Relaxed structures: amorphous Al74Mg18Hf8 oxide

A learned potential made each cell by melting and quenching, and DFT then relaxed it at 0 K.

A cell of the glass, with its volume free (Al30Hf3Mg7O58), relaxed in r2SCAN+rVV10:
98
Lattice="10.3411 0 0 0 10.3411 0 0 0 10.3411" pbc="T T T"
O 1.216 3.222 0.069
O 3.567 3.677 0.204
Al 6.475 0.555 0.363
O 2.506 8.707 0.413
Al 2.623 2.166 0.455
O 5.946 2.317 0.491
O 0.057 0.311 0.644
O 0.135 7.863 1.017
O 5.156 9.83 1.061
O 9.038 2.565 1.231
Al 1.08 9.364 1.267
O 4.837 6.944 1.379
Hf 8.348 8.017 1.388
O 2.095 5.59 1.623
Al 8.702 4.375 1.687
O 7.38 0.936 1.936
Al 9.368 0.971 2
O 2.52 2.107 2.199
Al 6.582 2.547 2.159
O 8.655 6.207 2.152
Mg 0.332 6.233 2.295
O 7.088 4.172 2.355
Al 3.587 6.225 2.365
Al 5.026 8.599 2.405
O 6.772 8.27 2.642
O 9.015 9.578 2.62
O 10.181 4.325 2.745
Mg 2.061 3.947 2.874
O 1.631 9.754 2.902
O 3.564 7.796 3.23
Al 1.774 1.126 3.437
O 0.065 1.638 3.362
O 3.799 4.872 3.417
Hf 7.317 10.064 3.735
O 6.094 2.055 3.828
Mg 7.545 5.536 3.792
O 5.144 9.948 3.814
O 0.832 7.175 3.929
Al 2.09 8.412 3.968
Al 10.01 3.196 4.207
Al 4.617 1.275 4.622
O 2.882 1.164 4.741
O 1.34 3.682 4.687
O 8.319 3.719 4.722
O 8.46 0.814 4.854
Al 4.352 4.712 5.05
O 6.092 5.038 5.114
Al 6.557 3.257 5.208
O 8.472 6.478 5.228
Al 10.137 6.963 5.351
O 7.157 8.945 5.381
O 4.594 3.013 5.485
O 2.51 8.63 5.63
Mg 5.199 9.1 5.676
O 3.102 5.518 6.051
Al 1.641 4.505 6.207
O 10.12 8.556 6.152
O 4.913 0.573 6.339
Al 8.561 1.523 6.398
O 9.864 2.695 6.382
Mg 8.944 4.708 6.434
O 0.348 5.647 6.391
O 4.963 7.383 6.422
Mg 6.793 6.609 6.466
Al 3.269 7.228 6.556
Al 8.442 9.005 6.592
O 7.024 2.305 6.699
Mg 3.265 1.882 6.8
Al 1.231 9.202 7.084
O 1.549 0.595 7.172
O 1.942 3.275 7.428
O 8.713 0.163 7.522
Al 5.809 1.38 7.634
Al 0.694 2.058 7.551
O 7.645 5.269 7.674
O 7.512 8.068 7.704
O 2.251 7.88 7.827
O 4.772 2.604 8.249
O 0.266 9.044 8.761
O 6.106 0.214 8.938
O 9.873 1.849 8.908
Al 6.747 8.702 9.099
Al 9.533 0.036 9.271
O 4.974 8.264 9.313
Al 7.508 5.54 9.351
Hf 1.364 7.396 9.546
O 0.685 5.596 9.571
O 3.152 6.159 9.583
Al 5.073 3.458 9.719
O 5.772 5.112 9.675
O 3.158 0.799 9.902
Al 4.793 6.605 9.998
Al 9.844 3.126 10.112
O 7.351 7.189 10.117
Al 3.928 9.596 10.107
O 8.687 4.526 10.212
Al 2.152 4.799 10.25
O 7.98 9.695 10.204

A cell of the glass, with its volume free (Al30Hf3Mg8O59), relaxed in r2SCAN+rVV10:
100
Lattice="10.1978 0 0 0 10.1978 0 0 0 10.1978" pbc="T T T"
O 5.83 2.097 0.019
Al 9.49 1.434 0.198
O 5.111 4.593 0.178
O 1.257 5.045 0.265
O 5.201 9.771 0.414
O 3.162 2.826 0.539
O 0.081 7.214 0.503
O 7.389 7.72 0.643
Mg 5.303 6.447 0.704
O 1.906 9.629 0.708
Hf 6.939 4.011 0.895
Al 3.593 9.238 0.946
O 0.699 2.297 0.96
O 3.719 7.499 1.239
Mg 7.582 9.565 1.408
Al 5.351 1.115 1.555
Al 0.475 5.862 1.639
O 9.208 0.496 1.729
O 8.929 5.372 1.943
Mg 0.596 8.865 1.972
Al 3.603 3.449 2.107
O 6.419 5.627 2.107
Al 7.706 6.818 2.256
O 3.977 0.145 2.474
O 5.164 2.751 2.536
O 6.711 0.68 2.593
Al 0.94 1.705 2.571
O 3.314 5.02 2.739
Al 3.137 6.754 2.706
O 7.686 3.215 2.758
O 1.372 7.12 2.856
O 6.947 8.332 2.991
Al 8.291 1.386 3.189
O 2.534 2.424 3.246
Al 9.222 4.084 3.294
O 0.698 4.843 3.251
O 1.274 0.142 3.415
O 9.834 2.397 3.53
O 9.128 7.489 3.488
Mg 5.328 9.204 3.663
Al 6.275 3.247 3.895
O 4.025 7.723 3.882
Al 3.014 0.734 4.007
Al 0.064 6.302 4.208
O 8.903 0.085 4.257
Al 8.125 8.727 4.28
Mg 2.236 4.189 4.379
O 8.954 5.015 4.775
O 7.205 2.077 4.943
O 5.652 4.453 4.896
O 4.502 0.289 5.087
Al 0.307 0.438 5.15
O 2.886 5.694 5.522
Al 3.566 7.256 5.454
O 6.91 8.904 5.511
O 2.116 0.837 5.598
O 0.171 6.659 5.931
Mg 6.271 0.537 5.986
O 1.791 3.589 6.189
O 9.938 1.776 6.25
Al 5.734 5.34 6.344
O 2.591 8.432 6.295
O 10.038 9.341 6.279
Al 8.294 2.355 6.365
Al 8.92 5.52 6.523
O 7.248 6.258 6.546
O 4.889 7.096 6.636
Al 0.888 8.054 6.719
Al 6.564 7.927 6.941
Hf 3.499 0.14 7.063
Al 2.799 4.775 7.099
O 8.32 3.896 7.167
Al 1.125 2.361 7.275
O 7.502 1.194 7.429
O 4.638 4.54 7.462
O 5.636 9.489 7.705
O 4.804 1.622 7.854
Mg 8.822 9.829 7.947
O 1.989 0.958 8.11
O 2.567 6.241 8.249
O 7.768 8.154 8.223
O 9.774 5.675 8.286
Al 3.871 7.459 8.273
O 2.55 3.609 8.498
O 0.795 8.12 8.457
O 0.223 3.009 8.716
O 3.215 9.052 8.739
Al 6.273 0.942 8.762
Al 8.939 4.028 8.87
Hf 4.413 3.272 9.09
Al 0.989 6.451 9.215
O 5.334 7.297 9.179
Al 1.448 9.7 9.182
O 10.041 0.235 9.288
Mg 8.563 6.872 9.496
Al 6.435 8.668 9.475
O 7.697 5.107 9.636
O 7.426 10.185 9.712
Al 1.547 3.342 9.974
O 8.385 2.79 10.154

A cell of the glass, with its volume free (Al30Hf4Mg7O60), relaxed in r2SCAN+rVV10:
101
Lattice="10.3527 0 0 0 10.3527 0 0 0 10.3527" pbc="T T T"
O 0.542 7.051 0.028
O 6.574 1.949 0.091
O 1.997 3.689 0.233
O 5.07 7.366 0.295
O 3.877 1.797 0.351
Al 5.39 0.602 0.503
O 9.608 2.416 0.46
Al 0.533 1.145 0.62
Al 8.108 1.037 0.668
O 7.857 6.997 0.748
O 0.107 9.807 0.694
O 2.57 8.326 0.796
Mg 6.355 5.836 0.874
O 5.036 4.373 1.146
O 7.098 9.939 1.099
O 10.188 5.169 1.397
Al 2.72 2.616 1.465
Al 9.367 3.625 1.712
Al 7.578 8.391 1.824
O 7.716 4.172 1.865
O 4.67 10.103 1.924
O 1.434 1.521 2.046
Hf 4.245 8.099 1.962
Hf 0.949 8.647 2.167
O 8.794 1.161 2.396
O 9.263 8.094 2.447
Al 4.224 4.751 2.639
Al 9.725 6.373 2.65
O 6.171 7.7 2.738
O 3.495 6.31 2.776
O 6.094 1.956 2.886
O 3.201 3.402 2.943
Al 6.638 3.612 3.103
O 10.118 3.207 3.296
Al 5.193 0.563 3.389
O 0.934 6.895 3.412
O 2.744 8.694 3.439
Al 0.176 1.406 3.54
O 5.606 4.864 3.713
O 0.69 9.984 3.653
Al 7.773 1.307 3.852
O 8.917 5.72 4.025
Al 2.632 6.957 4.242
O 6.626 10.305 4.272
O 3.815 0.758 4.367
O 7.684 3.045 4.436
Al 9.113 4.052 4.455
Mg 5.943 6.648 4.468
Al 2.289 10.215 4.526
Mg 3.138 2.563 4.69
O 9.215 0.95 4.884
O 1.447 1.639 4.896
O 4.174 7.355 5.138
Mg 0.006 6.408 5.412
O 1.99 6.072 5.75
O 7.029 7.65 5.69
Al 6.597 9.329 5.713
Al 9.588 9.892 5.929
O 9.899 4.325 5.981
O 9.692 8.134 6.02
O 3.978 3.575 6.062
O 2.396 9.37 6.125
Mg 0.371 2.353 6.432
Al 3.798 8.32 6.534
O 5.112 9.516 6.608
O 7.938 9.82 6.768
O 6.866 4.268 6.937
O 0.24 0.407 7.099
Al 5.384 3.3 7.077
Al 8.183 7.857 7.12
Hf 2.92 4.997 7.24
O 6.057 1.659 7.268
Al 8.657 4.293 7.292
O 4.731 5.698 7.476
O 8.402 6.048 7.617
Al 1.838 10.255 7.626
O 9.099 2.659 7.702
Al 4.914 0.455 7.779
O 1.8 3.31 7.802
O 3.256 0.953 7.884
Mg 7.897 1.166 7.873
Al 6.422 5.752 7.951
O 6.582 7.528 8.286
O 3.628 8.115 8.307
O 4.493 3.301 8.709
O 9.096 8.217 8.681
O 1.272 9.043 8.742
O 2.277 5.936 9.023
Al 2.876 2.356 9.061
Mg 0.121 2.907 9.054
Al 5.225 8.215 9.132
O 10.058 4.791 9.157
Al 10.004 9.564 9.29
O 5.306 10.01 9.326
O 8.775 0.457 9.45
O 1.346 1.364 9.463
O 6.714 4.872 9.515
Al 2.16 7.702 9.478
Hf 9.046 6.486 9.63
Al 5.653 3.483 10.094
Al 1.113 5.229 10.255

A cell of the glass, with its volume free (Al30Hf3Mg7O58), relaxed in r2SCAN+rVV10:
98
Lattice="10.2216 0 0 0 10.2216 0 0 0 10.2216" pbc="T T T"
Al 2.189 1.677 0.026
O 3.916 7.649 0.008
Al 3.831 4.407 0.05
O 5.396 0.76 0.421
O 5.315 3.509 0.385
O 0.558 1.28 0.572
O 0.161 6.013 0.904
O 0.337 8.942 0.857
O 7.963 4.436 1.423
O 5.646 5.887 1.4
Al 6.804 7.232 1.438
Hf 9.266 2.822 1.465
O 3.08 5.09 1.493
O 3.078 1.725 1.574
Al 6.248 4.234 1.781
Al 0.158 0.096 1.943
Hf 3.846 6.984 1.87
Al 0.099 7.537 1.906
Al 4.756 1.275 1.992
O 5.508 8.347 2.021
Al 1.328 5.284 2.115
O 1.004 3.498 2.157
O 8.95 1.04 2.299
O 8.321 7.257 2.35
O 1.877 7.107 2.383
O 5.924 2.527 2.66
Al 2.04 2.295 3.07
Mg 8.355 5.218 3.219
O 9.981 8.807 3.192
O 1.301 0.636 3.3
O 4.48 0.194 3.382
O 8.815 3.282 3.538
O 0.061 5.749 3.482
O 7.065 9.876 3.499
O 6.303 4.795 3.642
Mg 7.63 1.487 3.716
Al 8.239 8.632 3.702
Al 5.606 8.868 3.789
O 3.571 2.885 3.933
O 4.468 7.005 3.988
Al 5.325 3.378 4.204
O 6.929 7.529 4.498
O 1.287 2.922 4.769
Hf 0.885 9.469 4.769
Al 9.741 2.959 5.007
Al 4.5 0.727 5.07
Al 0.526 5.687 5.147
Al 5.823 6.036 5.075
O 2.278 5.551 5.247
O 2.438 8.462 5.23
O 5.842 1.999 5.271
Al 2.845 3.838 5.31
Al 3.361 7.018 5.394
O 9 9.128 5.379
O 8.665 1.656 5.524
O 4.68 4.434 5.537
O 5.181 9.369 5.52
O 9.704 4.489 5.953
Mg 8.299 7.325 5.967
O 7.26 5.543 6.057
O 3.179 0.871 6.179
O 0.085 7.032 6.154
O 0.637 0.316 6.399
Al 8.932 0.242 6.627
O 4.66 6.812 6.582
Al 6.776 1.993 6.83
O 7.086 0.301 7.026
O 2.72 3.37 7.033
Al 6.074 9.083 7.007
Al 1.784 1.566 7.068
Al 8.331 4.732 7.103
O 7.314 7.965 7.411
Mg 4.593 4.042 7.483
Mg 3.148 9.564 7.48
O 7.994 3.104 7.569
O 0.473 2.605 7.707
Al 0.838 7.136 7.759
O 2.444 7.753 7.836
O 5.58 2.43 8.094
Al 1.535 3.86 8.317
O 4.847 8.913 8.252
O 9.221 0.561 8.356
O 0.931 5.494 8.443
Al 4.044 7.142 8.427
O 8.479 5.754 8.603
O 2.184 0.661 8.723
O 9.865 8.022 8.667
Al 9.145 2.279 8.754
O 4.111 5.375 8.827
Al 8.169 7.554 8.821
Mg 0.321 9.811 9.358
O 2.558 3.31 9.657
Al 9.821 5.304 9.67
Al 6.139 2.139 9.775
O 9.941 3.595 9.793
O 7.875 2.166 10.1
O 7.116 7.959 10.122
Mg 5.378 9.075 10.192

A cell of the glass, with its volume free (Al30Hf3Mg8O59), relaxed in r2SCAN+rVV10:
100
Lattice="10.2525 0 0 0 10.2525 0 0 0 10.2525" pbc="T T T"
Mg 3.916 10.107 0.321
O 7.836 5.327 0.515
Hf 3.147 6.278 0.539
Al 0.477 8.953 0.505
Al 1.728 1.45 0.623
O 4.096 8.12 0.607
O 8.016 2.274 0.717
O 2.939 4.213 0.788
O 1.862 9.954 0.81
O 9.324 10.151 0.786
Al 5.708 7.546 1.02
Mg 8.189 8.425 1.177
O 5.497 1.005 1.313
O 5.117 5.891 1.312
O 9.943 7.73 1.429
O 0.187 4.501 1.555
Hf 8.523 4.068 1.909
O 2.164 6.676 2.241
O 1.777 2.017 2.258
O 6.701 7.983 2.368
Mg 9.095 0.9 2.513
O 6.405 3.442 2.548
Mg 2.04 4.026 2.524
Mg 0.145 6.248 2.552
Al 5.355 4.84 2.679
Al 5.875 1.767 2.857
O 9.272 2.677 3.348
O 8.542 5.551 3.335
Al 1.816 0.798 3.492
O 3.852 4.329 3.49
O 2.898 9.553 3.548
O 0.271 0.005 3.62
Al 2.441 7.77 3.58
O 7.283 1.059 3.708
O 4.628 1.435 4.101
O 5.982 5.847 4.059
Al 6.777 7.661 4.069
O 1.003 4.841 4.231
O 0.751 7.558 4.331
O 8.248 8.818 4.355
O 3.6 7.032 4.614
Al 4.282 10.014 4.586
Al 8.348 2.217 4.738
Al 9.942 9.033 4.702
O 5.768 9.056 4.725
O 2.201 1.961 4.806
Al 7.802 5.383 4.934
Al 4.272 5.328 4.978
Al 1.312 3.425 5.239
Al 7.23 10.13 5.206
Al 3.87 2.678 5.301
Al 0.655 6.118 5.447
O 7.831 3.689 5.604
O 5.257 3.815 5.595
O 8.848 0.797 5.688
O 7.293 6.949 5.698
O 2.803 4.16 5.899
O 9.327 5.6 6.039
Mg 4.536 7.883 6.22
O 3.744 9.643 6.179
O 6.565 1.229 6.344
O 0.214 3.038 6.493
O 10.001 8.625 6.466
O 4.279 5.943 6.679
Al 8.344 7.804 6.849
O 4.151 2.045 6.981
Al 9.104 3.992 7.041
O 1.436 6.24 7.064
O 7.473 9.335 7.128
Hf 6.097 2.98 7.211
Al 8.097 0.871 7.4
Al 2.811 5.084 7.488
Al 3.665 0.455 7.573
O 1.908 0.393 7.726
Al 0.532 9.6 7.769
O 8.122 2.674 7.885
O 5.586 7.739 7.883
Mg 1.073 2.126 8.035
O 6.801 5.038 7.993
Al 5.37 6.056 8.049
O 9.642 0.578 8.272
O 8.787 7.058 8.381
O 2.239 3.693 8.481
Al 0.353 6.667 8.515
O 9.671 4.785 8.605
Al 6.298 9.194 8.65
O 4.772 10.107 8.788
O 4.052 5.33 8.994
O 0.641 8.426 9.044
Al 8.114 5.549 9.107
O 7.27 0.617 9.158
O 5.443 2.92 9.264
Al 3.673 3.376 9.619
O 1.476 6.121 9.731
Al 9.034 1.246 9.857
O 3.183 1.701 9.984
O 0.381 2.184 9.98
Mg 0.867 4.231 9.983
O 6.799 8.265 10.089
Al 6.393 1.766 10.239

A cell of the glass, with its volume free (Al30Hf3Mg7O58), relaxed in r2SCAN+rVV10:
98
Lattice="10.2658 0 0 0 10.2658 0 0 0 10.2658" pbc="T T T"
Hf 3.145 9.472 0.023
O 9.721 5.187 0.125
O 2.202 7.616 0.335
Al 8.134 4.613 0.439
Al 7.789 1.586 0.522
O 9.504 8.283 0.524
O 1.667 0.486 0.857
Al 3.049 4.601 0.92
Mg 0.389 6.677 0.921
O 4.122 1.106 1.051
O 9.426 1.566 1.195
Mg 6.099 6.76 1.55
O 4.327 5.707 1.603
Mg 5.486 9.97 1.669
O 6.637 1.468 1.849
O 3.79 8.833 1.873
Al 2.68 1.454 1.977
O 2.486 3.213 1.988
O 7.707 4.14 2.119
O 1.847 5.579 2.053
Al 2.956 7.184 2.059
Al 8.789 8.284 2.088
O 6.997 8.458 2.09
Al 6.529 2.918 2.789
O 9.623 6.847 2.758
Mg 9.594 1.394 3.126
O 1.772 8.107 3.148
O 8.91 9.713 3.128
O 0.018 3.359 3.331
Al 1.582 4.154 3.294
O 5.035 3.578 3.448
O 6.402 6.039 3.449
O 2.513 0.729 3.524
Al 4.746 5.488 3.524
Al 8.741 4.087 3.569
O 3.915 7.032 3.619
Al 7.051 9.375 3.707
O 5.347 9.782 3.712
Al 0.716 6.969 3.924
O 7.787 2.611 4.072
Hf 3.497 9.058 4.081
O 1.354 5.424 4.619
O 7.858 8.114 4.741
O 0.098 0.699 4.818
O 2.492 3.103 4.89
Al 7.287 6.478 4.868
Al 9.376 9.461 4.887
O 8.491 5.123 4.957
O 7.505 0.146 5.114
Al 1.808 1.241 5.146
Al 4.38 3.285 5.147
O 4.266 5.062 5.312
O 0.232 7.999 5.261
Al 7.237 1.79 5.568
O 3.045 0.133 5.821
O 3.92 8.099 5.907
O 5.706 2.524 6.005
Al 1.957 4.649 6.169
O 6.224 6.828 6.272
Al 4.399 6.483 6.436
Mg 7.084 8.885 6.483
Al 9.026 4.97 6.645
O 9.237 9.463 6.762
O 1.102 1.555 6.852
O 8.357 1.906 6.95
Al 10.002 7.838 6.931
O 8.718 6.669 6.999
O 0.372 4.488 7.059
Al 3.864 9.461 7.064
Al 9.778 0.866 7.193
O 2.705 6.032 7.217
O 5.575 9.741 7.346
O 2.991 3.516 7.372
O 7.657 4.568 7.667
Al 2.165 2.103 8.087
O 4.979 5.811 8.142
Mg 7.053 2.803 8.15
Hf 6.964 6.363 8.268
O 0.515 7.558 8.411
O 3.067 8.593 8.405
Al 3.625 4.736 8.507
O 7.506 8.39 8.508
O 3.289 0.961 8.792
Al 2.149 7.096 8.768
O 10.018 0.276 8.921
Al 6.252 9.956 8.965
O 5.941 1.516 9.075
Mg 0.536 4.422 9.062
O 1.096 2.618 9.389
Al 8.92 9.159 9.427
O 2.305 5.334 9.586
Al 4.447 1.919 9.795
O 7.84 3.093 9.911
O 4.068 3.634 9.91
O 7.691 0.034 10
O 5.145 9.243 10.086
Al 0.374 1.279 10.264
O 7.023 5.94 10.259
